Relaxed crystal structures

SrRuGe (P4/nmm), relaxed in r2SCAN+rVV10:
{"group": "P4/nmm", "origin": 2, "cell": {"a": 4.372, "c": 7.138}, "sites": [["Sr", "2c", 0.25, 0.25, 0.3132], ["Ru", "2a", 0.75, 0.25, 0], ["Ge", "2c", 0.25, 0.25, 0.8344]]}

SrRuSi (P4/nmm), relaxed in r2SCAN+rVV10:
{"group": "P4/nmm", "origin": 2, "cell": {"a": 4.271, "c": 7.558}, "sites": [["Sr", "2c", 0.25, 0.25, 0.309], ["Ru", "2a", 0.75, 0.25, 0], ["Si", "2c", 0.25, 0.25, 0.8578]]}

SrIrSb (Pnma), relaxed in r2SCAN+rVV10:
{"group": "Pnma", "cell": {"a": 7.67, "b": 4.664, "c": 7.752}, "sites": [["Sr", "4c", -0.0151, 0.25, 0.6846], ["Ir", "4c", 0.189, 0.25, 0.0978], ["Sb", "4c", 0.8284, 0.25, 0.0833]]}

SrIrAl (P4/nmm), relaxed in r2SCAN+rVV10:
{"group": "P4/nmm", "origin": 2, "cell": {"a": 4.393, "c": 7.576}, "sites": [["Sr", "2c", 0.25, 0.25, 0.3085], ["Ir", "2a", 0.75, 0.25, 0], ["Al", "2c", 0.25, 0.25, 0.8485]]}

SrOsSi (P4/nmm), relaxed in r2SCAN+rVV10:
{"group": "P4/nmm", "origin": 2, "cell": {"a": 4.26, "c": 7.644}, "sites": [["Sr", "2c", 0.25, 0.25, 0.311], ["Os", "2a", 0.75, 0.25, 0], ["Si", "2c", 0.25, 0.25, 0.8554]]}

SrPtSi (P213), relaxed in r2SCAN+rVV10:
{"group": "P2_13", "cell": {"a": 6.487}, "sites": [["Sr", "4a", 0.1315, 0.1315, 0.1315], ["Pt", "4a", 0.4121, 0.4121, 0.4121], ["Si", "4a", 0.8405, 0.8405, 0.8405]]}

SrBeSi (P63/mmc), relaxed in r2SCAN+rVV10:
{"group": "P6_3/mmc", "cell": {"a": 4.037, "c": 9.124}, "sites": [["Sr", "2a", 0, 0, 0], ["Be", "2d", "1/3", "2/3", 0.75], ["Si", "2c", "1/3", "2/3", 0.25]]}

SrPtTe (P213), relaxed in r2SCAN+rVV10:
{"group": "P2_13", "cell": {"a": 6.918}, "sites": [["Sr", "4a", 0.1985, 0.1985, 0.1985], ["Pt", "4a", 0.4432, 0.4432, 0.4432], ["Te", "4a", 0.7838, 0.7838, 0.7838]]}

SrMnSi (P4/nmm), relaxed in r2SCAN+rVV10:
{"group": "P4/nmm", "origin": 2, "cell": {"a": 4.332, "c": 7.395}, "sites": [["Sr", "2c", 0.25, 0.25, 0.3301], ["Mn", "2a", 0.75, 0.25, 0], ["Si", "2c", 0.25, 0.25, 0.806]]}

SrMnSi (P4/nmm), relaxed in r2SCAN+rVV10:
{"group": "P4/nmm", "origin": 2, "cell": {"a": 4.491, "c": 7.595}, "sites": [["Sr", "2c", 0.25, 0.25, 0.3198], ["Si", "2a", 0.75, 0.25, 0], ["Mn", "2c", 0.25, 0.25, 0.8736]]}

SrMnGe (P4/nmm), relaxed in r2SCAN+rVV10:
{"group": "P4/nmm", "origin": 2, "cell": {"a": 4.378, "c": 7.426}, "sites": [["Sr", "2c", 0.25, 0.25, 0.3306], ["Mn", "2a", 0.75, 0.25, 0], ["Ge", "2c", 0.25, 0.25, 0.7976]]}

SrMnGe (P4/nmm), relaxed in r2SCAN+rVV10:
{"group": "P4/nmm", "origin": 2, "cell": {"a": 4.665, "c": 7.403}, "sites": [["Sr", "2c", 0.25, 0.25, 0.3175], ["Ge", "2a", 0.75, 0.25, 0], ["Mn", "2c", 0.25, 0.25, 0.8488]]}
